Relaxed point defects in La2Sc2O5 (Imma)

Each is one defect in a periodic cell, named by the atoms that it adds and removes. Nearby atoms may have rearranged, and its site needn't be the most stable one. Unless it was free, the lattice is the bulk crystal's, which may come from another functional.

One interstitial P atom (La16O40PSc16, net moment 1 μB), relaxed in r2SCAN with the lattice free:
73
Lattice="-2.838 8.0636 2.8167 -0.0921 0.0455 -11.484 -8.83 -8.1033 -8.65" pbc="T T T"
O -10.068 -4.256 -18.463
La -8.613 -6.001 -17.209
O -8.724 -1.983 -14.813
O -8.762 -6.031 -14.657
Sc -8.839 -4.003 -14.386
Sc -8.812 0.05 -14.395
La -6.22 -1.92 -14.282
O -8.916 2.06 -13.938
O -4.914 -3.893 -13.396
O -10.567 -0.245 -13.317
O -4.74 -0.262 -13.217
O -7.572 -3.757 -12.749
O -7.654 -0.389 -12.614
O -6.227 2.011 -11.98
Sc -6.115 4.102 -11.751
Sc -5.894 -3.992 -11.553
La -8.657 -5.984 -11.453
Sc -11.628 -0.018 -11.528
Sc -5.875 0.057 -11.462
La -8.7 1.943 -11.549
La -8.911 -2.064 -11.401
La -3.122 -1.904 -11.37
La -2.694 2.063 -11.424
O -5.655 -1.991 -11.099
O -9.81 0.134 -10.442
O -4.074 0.401 -10.29
P -4.427 4.075 -9.986
O -6.933 0.273 -9.688
O -1.143 0.393 -9.717
O -8.927 -6.09 -9.082
O -2.655 -1.969 -8.98
O -8.514 -2.064 -8.876
La -5.986 -2.06 -8.681
Sc -8.741 -4.08 -8.593
Sc -8.732 -0.005 -8.626
Sc -2.846 0.06 -8.554
La -5.54 1.872 -8.477
O -9.01 2.058 -8.445
Sc -2.637 4.037 -8.323
O -2.485 6.114 -8.052
O -2.957 2.014 -7.975
O -4.603 -3.698 -7.509
O -10.501 -0.332 -7.549
O -4.652 -0.348 -7.421
O -7.221 -4.276 -7.232
O -1.731 -0.266 -6.797
O -7.623 -0.138 -6.83
O -5.996 2.062 -5.993
La -8.58 2.122 -5.898
La -3.193 -1.972 -5.843
Sc -11.556 -0.042 -5.78
Sc -5.752 4.066 -5.794
Sc -5.802 -4.04 -5.748
La -8.812 -1.986 -5.73
Sc -5.853 0.011 -5.686
La -2.996 6.105 -5.69
La -2.629 1.99 -5.625
O -5.847 -2.024 -5.297
O -9.782 0.393 -4.692
O -4.05 0.34 -4.599
O -1.488 3.944 -4.268
O -4.472 4.098 -4.129
O -6.884 0.253 -3.886
O -1.103 0.379 -3.943
O -2.762 -1.991 -3.486
Sc -2.915 -0.02 -2.854
La -5.589 1.964 -2.864
Sc -2.866 4.044 -2.807
O -2.663 6.049 -2.519
O -3.052 2.028 -2.41
O -6.748 3.972 -2.146
O -1.688 -0.394 -1.127
La -3.08 6.199 -0.058
